Relaxed structures from a DFT study of As on P's site at the Ga core of the Lomer edge dislocation in GaP (F-43m)

They can include metastable forms and reference structures, such as a clean host or a free molecule. Learned potentials proposed many of the starting structures, and made any amorphous part.

The defect in the dipole's cell (AsGa280P279), relaxed in r2SCAN:
560
Lattice="19.1433 -19.3605 -1.9294 19.1434 19.3605 1.9258 0 0 15.4207" pbc="T T T"
Ga 19.168 -17.302 -0.002
P 17.365 -15.868 -0.002
P 21.182 -15.921 -0.002
Ga 19.655 -11.772 -0.002
Ga 23.491 -11.805 -0.002
Ga 15.908 -11.67 -0.001
Ga 12.146 -11.506 -0.001
P 25.488 -10.453 0
P 21.592 -10.388 -0.002
P 10.207 -10.254 -0.001
P 14.077 -10.26 -0.002
P 17.82 -10.337 -0.002
Ga 8.295 -6.414 -0.001
Ga 12.119 -6.413 -0.001
Ga 15.871 -6.31 -0.002
Ga 19.593 -6.223 -0.002
Ga 23.449 -6.209 -0.003
Ga 27.379 -6.127 -0.003
Ga 31.323 -6.127 -0.003
P 10.207 -5.16 -0.001
P 6.459 -5.024 -0.001
P 13.955 -5.024 -0.001
P 17.659 -4.842 -0.002
P 21.469 -4.828 -0.002
P 25.355 -4.771 -0.003
P 33.347 -4.771 -0.003
P 29.351 -4.656 -0.003
Ga 8.995 -1.189 -0.001
Ga 11.419 -1.189 -0.001
Ga 5.314 -0.8 0.005
Ga 15.1 -0.799 0.004
Ga 1.465 -0.716 0
Ga 18.949 -0.716 -0.002
Ga 22.832 -0.671 -0.002
Ga 35.87 -0.67 -0.003
Ga 26.782 -0.575 -0.003
Ga 31.92 -0.575 -0.003
P 18.787 -18.648 1.926
Ga 21.396 -14.553 1.925
Ga 17.583 -14.508 1.926
P 23.405 -13.202 1.925
P 19.543 -13.14 1.925
P 15.836 -12.995 1.926
Ga 10.207 -8.963 1.927
Ga 14.068 -8.967 1.926
Ga 17.823 -8.997 1.926
Ga 21.598 -8.999 1.925
Ga 25.482 -9.023 1.926
Ga 29.351 -9.033 1.926
P 8.273 -7.704 1.927
P 12.141 -7.704 1.926
P 15.947 -7.625 1.926
P 19.69 -7.591 1.926
P 23.529 -7.612 1.926
P 27.417 -7.563 1.925
Ga 10.207 -3.882 1.927
Ga 6.577 -3.716 1.927
Ga 13.837 -3.716 1.926
Ga 17.468 -3.487 1.927
Ga 21.286 -3.453 1.925
Ga 25.223 -3.372 1.925
Ga 33.479 -3.373 1.925
Ga 29.351 -3.224 1.925
P 8.451 -2.428 1.926
P 11.963 -2.429 1.927
P 4.913 -2.134 1.931
P 15.501 -2.134 1.93
P 19.286 -2.066 1.926
P 23.145 -2.033 1.925
P 35.557 -2.033 1.924
P 27.152 -1.928 1.925
P 31.55 -1.928 1.925
Ga 7.854 1.831 1.928
Ga 12.56 1.832 1.928
Ga 3.883 2.011 1.927
Ga 16.532 2.011 1.925
Ga 20.39 2.058 1.925
Ga 24.175 2.118 1.925
Ga 34.527 2.119 1.924
Ga 27.701 2.575 1.925
Ga 31.001 2.575 1.925
P 10.207 2.986 1.94
P 5.986 3.33 1.928
P 14.428 3.33 1.927
P 18.375 3.44 1.926
P 22.193 3.492 1.926
P 25.757 3.771 1.925
P 32.944 3.771 1.924
P 29.351 4.121 1.925
Ga 8.264 7.422 1.931
Ga 12.151 7.422 1.931
Ga 16.067 7.555 1.927
Ga 19.903 7.588 1.926
Ga 23.65 7.691 1.925
Ga 27.412 7.855 1.925
P 10.207 8.883 1.928
P 14.069 8.907 1.929
P 17.966 8.971 1.926
P 21.738 9.024 1.925
P 25.481 9.1 1.925
Ga 19.965 13.138 1.926
Ga 23.686 13.051 1.925
Ga 16.109 13.152 1.926
P 18.089 14.533 1.926
P 21.899 14.518 1.926
Ga 19.169 -17.302 3.853
P 17.365 -15.868 3.853
P 21.184 -15.921 3.853
Ga 19.656 -11.772 3.853
Ga 23.492 -11.805 3.853
Ga 15.908 -11.67 3.854
Ga 12.146 -11.506 3.854
P 25.491 -10.456 3.853
P 21.592 -10.389 3.853
P 10.207 -10.254 3.854
P 14.077 -10.26 3.853
P 17.82 -10.337 3.853
Ga 8.295 -6.414 3.855
Ga 12.119 -6.414 3.854
Ga 15.871 -6.31 3.854
Ga 19.593 -6.223 3.854
Ga 23.449 -6.207 3.853
Ga 27.379 -6.126 3.852
Ga 31.323 -6.126 3.852
P 10.207 -5.16 3.855
P 6.46 -5.024 3.854
P 13.955 -5.024 3.854
P 17.658 -4.842 3.854
P 21.468 -4.827 3.853
P 25.355 -4.77 3.852
P 33.347 -4.771 3.852
P 29.351 -4.656 3.852
Ga 8.996 -1.189 3.854
Ga 11.418 -1.189 3.854
Ga 5.323 -0.792 3.855
Ga 15.091 -0.792 3.854
Ga 1.468 -0.715 3.855
Ga 18.946 -0.715 3.853
Ga 22.83 -0.67 3.853
Ga 35.871 -0.67 3.852
Ga 26.782 -0.575 3.853
Ga 31.92 -0.575 3.852
P 7.424 0.514 3.855
P 12.99 0.514 3.855
P 3.518 0.665 3.855
P 16.896 0.665 3.853
P 20.77 0.712 3.853
P 24.657 0.785 3.853
P 34.045 0.785 3.852
P 28.23 1.294 3.852
P 30.471 1.294 3.852
Ga 10.207 4.45 3.861
Ga 6.151 4.715 3.855
Ga 14.264 4.714 3.855
Ga 18.162 4.807 3.854
Ga 21.975 4.852 3.853
Ga 25.659 5.093 3.853
Ga 33.042 5.093 3.852
Ga 29.351 5.368 3.852
P 8.247 5.971 3.855
P 12.168 5.971 3.855
P 16.152 6.158 3.854
P 20.015 6.22 3.853
P 23.721 6.366 3.853
P 27.418 6.572 3.852
P 31.284 6.572 3.852
Ga 14.076 10.338 3.855
Ga 17.961 10.361 3.854
Ga 21.735 10.364 3.853
Ga 25.49 10.393 3.853
P 16.029 11.749 3.855
P 23.611 11.736 3.853
P 12.141 11.798 3.855
P 19.868 11.769 3.854
Ga 18.272 15.908 3.854
Ga 22.089 15.874 3.855
P 20.272 17.295 3.853
P 18.787 -18.648 5.781
Ga 21.396 -14.553 5.78
Ga 17.583 -14.508 5.781
P 23.405 -13.202 5.78
P 19.543 -13.14 5.781
P 15.836 -12.995 5.781
Ga 10.207 -8.963 5.782
Ga 14.068 -8.967 5.781
Ga 17.823 -8.997 5.781
Ga 21.598 -8.999 5.78
Ga 25.482 -9.023 5.779
Ga 29.351 -9.033 5.779
P 8.273 -7.704 5.782
P 12.141 -7.704 5.781
P 15.947 -7.625 5.781
P 19.69 -7.592 5.781
P 23.529 -7.612 5.779
P 27.417 -7.563 5.78
Ga 10.207 -3.88 5.782
Ga 6.577 -3.716 5.782
Ga 13.837 -3.716 5.782
Ga 17.465 -3.484 5.781
Ga 21.285 -3.453 5.781
Ga 25.223 -3.372 5.78
Ga 33.479 -3.373 5.78
Ga 29.351 -3.224 5.78
P 8.451 -2.427 5.782
P 11.963 -2.428 5.782
P 4.917 -2.13 5.782
P 15.497 -2.129 5.781
P 19.284 -2.065 5.781
P 23.144 -2.033 5.78
P 35.557 -2.033 5.779
P 27.152 -1.928 5.78
P 31.55 -1.928 5.78
Ga 7.858 1.831 5.782
Ga 12.556 1.831 5.781
Ga 3.885 2.012 5.782
Ga 16.529 2.012 5.781
Ga 20.389 2.058 5.781
Ga 24.174 2.118 5.781
Ga 34.527 2.119 5.779
Ga 27.7 2.575 5.78
Ga 31.001 2.575 5.78
P 10.207 2.983 5.782
P 5.989 3.33 5.782
P 14.425 3.33 5.782
P 18.374 3.44 5.781
P 22.193 3.492 5.781
P 25.757 3.771 5.78
P 32.944 3.771 5.78
P 29.351 4.121 5.78
Ga 8.267 7.416 5.782
Ga 12.147 7.416 5.782
Ga 16.066 7.555 5.781
Ga 19.903 7.588 5.781
Ga 23.65 7.691 5.78
Ga 27.412 7.854 5.78
P 10.207 8.882 5.782
P 14.067 8.905 5.782
P 17.965 8.971 5.781
P 21.738 9.024 5.78
P 25.48 9.1 5.78
Ga 19.965 13.138 5.782
Ga 23.687 13.051 5.78
Ga 16.11 13.153 5.782
P 18.09 14.533 5.781
P 21.899 14.518 5.782
Ga 19.168 -17.302 7.708
P 17.365 -15.868 7.708
P 21.182 -15.921 7.708
Ga 19.655 -11.772 7.708
Ga 23.491 -11.805 7.707
Ga 15.908 -11.67 7.709
Ga 12.146 -11.506 7.709
P 25.488 -10.453 7.705
P 21.592 -10.389 7.708
P 10.207 -10.254 7.709
P 14.077 -10.26 7.709
P 17.82 -10.337 7.709
Ga 8.295 -6.414 7.709
Ga 12.119 -6.414 7.709
Ga 15.871 -6.31 7.709
Ga 19.593 -6.223 7.708
Ga 23.449 -6.209 7.708
Ga 27.379 -6.127 7.707
Ga 31.323 -6.127 7.707
P 10.207 -5.16 7.709
P 6.459 -5.024 7.709
P 13.955 -5.024 7.709
P 17.659 -4.843 7.707
P 21.469 -4.828 7.708
P 25.355 -4.771 7.707
P 33.347 -4.771 7.707
P 29.351 -4.656 7.707
Ga 8.996 -1.189 7.709
Ga 11.418 -1.189 7.71
Ga 5.323 -0.792 7.709
Ga 15.091 -0.792 7.708
Ga 1.468 -0.715 7.71
Ga 18.946 -0.715 7.708
Ga 22.83 -0.67 7.708
Ga 35.871 -0.67 7.707
Ga 26.782 -0.575 7.708
Ga 31.92 -0.575 7.707
P 7.424 0.514 7.709
P 12.99 0.514 7.708
P 3.518 0.665 7.71
P 16.896 0.665 7.708
P 20.77 0.712 7.708
P 24.657 0.785 7.708
P 34.045 0.785 7.707
P 28.23 1.294 7.707
P 30.471 1.294 7.707
Ga 10.207 4.45 7.702
Ga 6.151 4.715 7.709
Ga 14.264 4.714 7.708
Ga 18.162 4.807 7.709
Ga 21.975 4.852 7.708
Ga 25.659 5.093 7.708
Ga 33.042 5.093 7.707
Ga 29.351 5.368 7.707
P 8.247 5.971 7.708
P 12.168 5.971 7.708
P 16.152 6.158 7.709
P 20.015 6.22 7.708
P 23.722 6.366 7.708
P 27.418 6.572 7.708
P 31.284 6.572 7.707
Ga 14.076 10.338 7.708
Ga 17.96 10.361 7.709
Ga 21.735 10.364 7.708
Ga 25.49 10.393 7.708
P 16.029 11.748 7.708
P 23.611 11.735 7.708
P 12.141 11.797 7.709
P 19.867 11.768 7.708
Ga 18.273 15.908 7.709
Ga 22.092 15.876 7.708
P 20.273 17.295 7.708
P 18.785 -18.649 9.636
Ga 21.394 -14.554 9.635
Ga 17.582 -14.508 9.636
P 23.404 -13.202 9.635
P 19.542 -13.14 9.636
P 15.836 -12.995 9.636
Ga 10.207 -8.963 9.637
Ga 14.068 -8.967 9.636
Ga 17.823 -8.997 9.636
Ga 21.598 -8.999 9.635
Ga 25.483 -9.025 9.635
P 8.273 -7.704 9.637
P 12.141 -7.704 9.637
P 15.947 -7.625 9.636
P 19.69 -7.591 9.636
P 23.53 -7.613 9.635
P 27.417 -7.564 9.635
Ga 10.207 -3.882 9.636
Ga 6.577 -3.716 9.637
Ga 13.837 -3.716 9.636
Ga 17.468 -3.487 9.634
Ga 21.286 -3.453 9.635
Ga 25.223 -3.373 9.635
Ga 33.479 -3.373 9.635
Ga 29.351 -3.224 9.635
P 8.451 -2.428 9.637
P 11.963 -2.429 9.637
P 4.913 -2.134 9.633
P 15.501 -2.134 9.632
P 19.286 -2.066 9.636
P 23.145 -2.033 9.635
P 35.556 -2.033 9.634
P 27.152 -1.928 9.635
P 31.55 -1.928 9.635
Ga 7.854 1.831 9.636
Ga 12.56 1.831 9.635
Ga 3.882 2.011 9.638
Ga 16.532 2.011 9.636
Ga 20.39 2.058 9.636
Ga 24.175 2.118 9.636
Ga 34.527 2.119 9.634
Ga 27.701 2.575 9.635
Ga 31.001 2.575 9.635
P 10.207 2.986 9.623
P 5.986 3.33 9.636
P 14.428 3.33 9.636
P 18.375 3.44 9.636
P 22.193 3.492 9.636
P 25.758 3.771 9.635
P 32.944 3.771 9.635
P 29.351 4.121 9.635
Ga 8.264 7.422 9.633
Ga 12.151 7.422 9.633
Ga 16.066 7.555 9.636
Ga 19.903 7.588 9.636
Ga 23.65 7.691 9.635
Ga 27.412 7.855 9.635
P 10.207 8.883 9.636
P 14.07 8.907 9.634
P 17.966 8.971 9.636
P 21.738 9.024 9.636
P 25.481 9.1 9.636
Ga 19.965 13.137 9.636
Ga 23.687 13.051 9.635
Ga 16.109 13.152 9.637
P 18.089 14.533 9.636
P 21.899 14.518 9.635
Ga 10.207 4.479 11.523
Ga 19.164 -17.303 11.564
P 17.362 -15.868 11.563
P 21.175 -15.92 11.563
Ga 19.655 -11.772 11.563
Ga 23.492 -11.806 11.563
Ga 15.908 -11.67 11.564
Ga 12.146 -11.506 11.564
P 25.491 -10.457 11.563
P 21.592 -10.389 11.563
P 10.207 -10.254 11.564
P 14.077 -10.26 11.564
P 17.82 -10.337 11.564
Ga 8.295 -6.414 11.565
Ga 12.119 -6.414 11.564
Ga 15.871 -6.31 11.564
Ga 19.593 -6.223 11.563
Ga 23.449 -6.209 11.563
Ga 27.379 -6.127 11.563
Ga 31.323 -6.127 11.562
P 10.207 -5.16 11.564
P 6.459 -5.024 11.565
P 13.955 -5.024 11.564
P 17.659 -4.842 11.563
P 21.469 -4.828 11.563
P 25.355 -4.771 11.563
P 33.347 -4.771 11.562
P 29.351 -4.657 11.563
Ga 8.995 -1.188 11.565
Ga 11.419 -1.189 11.565
Ga 5.313 -0.8 11.56
Ga 15.1 -0.8 11.558
Ga 1.465 -0.716 11.565
Ga 18.949 -0.716 11.563
Ga 22.832 -0.671 11.563
Ga 35.869 -0.67 11.562
Ga 26.782 -0.575 11.563
Ga 31.92 -0.575 11.562
P 7.407 0.5 11.554
P 13.007 0.5 11.554
P 3.513 0.663 11.565
P 16.9 0.663 11.563
P 20.773 0.712 11.563
P 24.658 0.785 11.563
P 34.044 0.785 11.562
P 28.23 1.294 11.563
P 30.471 1.294 11.563
Ga 6.148 4.713 11.563
Ga 14.266 4.713 11.562
Ga 18.164 4.807 11.564
Ga 21.976 4.852 11.564
Ga 25.659 5.093 11.563
Ga 33.042 5.093 11.562
Ga 29.351 5.368 11.563
P 8.241 5.978 11.558
P 12.173 5.978 11.557
P 16.154 6.158 11.564
P 20.016 6.221 11.563
P 23.722 6.366 11.563
P 27.418 6.572 11.563
P 31.284 6.572 11.562
Ga 10.207 10.327 11.564
Ga 14.075 10.336 11.564
Ga 17.96 10.361 11.564
Ga 21.735 10.364 11.563
Ga 25.49 10.393 11.563
P 16.028 11.747 11.564
P 23.611 11.736 11.563
P 12.141 11.797 11.564
P 19.868 11.769 11.564
Ga 18.272 15.908 11.564
Ga 22.089 15.874 11.562
P 20.272 17.294 11.563
P 18.785 -18.649 13.491
Ga 21.394 -14.554 13.491
Ga 17.582 -14.508 13.491
P 23.404 -13.202 13.491
P 19.542 -13.14 13.491
P 15.836 -12.995 13.492
Ga 10.207 -8.963 13.492
Ga 14.068 -8.967 13.492
Ga 17.823 -8.997 13.491
Ga 21.598 -8.999 13.491
Ga 25.483 -9.025 13.491
P 8.273 -7.704 13.492
P 12.141 -7.704 13.492
P 15.947 -7.625 13.492
P 19.69 -7.591 13.491
P 23.53 -7.613 13.49
P 27.417 -7.564 13.49
Ga 10.207 -3.881 13.492
Ga 6.576 -3.715 13.492
Ga 13.838 -3.715 13.492
Ga 17.467 -3.485 13.491
Ga 21.286 -3.453 13.491
Ga 25.223 -3.373 13.49
Ga 33.479 -3.373 13.49
Ga 29.351 -3.224 13.49
P 8.451 -2.428 13.492
P 11.963 -2.428 13.492
P 4.914 -2.132 13.493
P 15.5 -2.131 13.491
P 19.286 -2.066 13.491
P 23.145 -2.033 13.491
P 35.556 -2.033 13.49
P 27.152 -1.928 13.49
P 31.55 -1.928 13.49
Ga 7.795 1.798 13.492
Ga 12.619 1.798 13.492
Ga 3.872 2.011 13.493
Ga 16.543 2.011 13.491
Ga 20.394 2.058 13.491
Ga 24.176 2.118 13.491
Ga 34.525 2.119 13.489
Ga 27.701 2.575 13.49
Ga 31 2.575 13.49
As 10.207 2.95 13.492
P 5.968 3.331 13.492
P 14.446 3.331 13.492
P 18.383 3.44 13.492
P 22.196 3.492 13.491
P 25.758 3.771 13.49
P 32.943 3.771 13.49
P 29.351 4.121 13.49
Ga 8.268 7.417 13.492
Ga 12.146 7.417 13.492
Ga 16.066 7.554 13.492
Ga 19.903 7.588 13.491
Ga 23.65 7.691 13.491
Ga 27.412 7.855 13.491
P 10.207 8.883 13.492
P 14.067 8.904 13.492
P 17.965 8.971 13.492
P 21.738 9.024 13.491
P 25.48 9.1 13.491
Ga 19.965 13.138 13.491
Ga 23.686 13.051 13.491
Ga 16.109 13.151 13.492
P 18.089 14.533 13.491
P 21.899 14.518 13.491
P 7.407 0.5 15.431
P 13.007 0.5 15.43
P 3.514 0.663 15.421
P 16.9 0.663 15.419
P 20.773 0.712 15.419
P 24.658 0.785 15.419
P 34.044 0.785 15.417
P 28.23 1.294 15.418
P 30.471 1.294 15.418
Ga 6.148 4.713 15.422
Ga 14.266 4.713 15.422
Ga 18.164 4.807 15.419
Ga 21.976 4.852 15.419
Ga 25.659 5.093 15.418
Ga 33.042 5.093 15.418
Ga 29.351 5.368 15.418
P 8.241 5.979 15.427
P 12.173 5.978 15.427
P 16.154 6.158 15.42
P 20.016 6.221 15.419
P 23.722 6.366 15.418
P 27.418 6.572 15.418
P 31.284 6.572 15.418
Ga 10.207 10.327 15.421
Ga 14.075 10.336 15.419
Ga 17.96 10.361 15.419
Ga 21.735 10.364 15.418
Ga 25.49 10.393 15.418
P 16.028 11.747 15.419
P 23.611 11.736 15.418
P 12.141 11.797 15.42
P 19.867 11.769 15.419
Ga 18.272 15.908 15.419
Ga 22.091 15.875 15.419
P 20.271 17.294 15.419
Ga 10.207 4.479 15.461
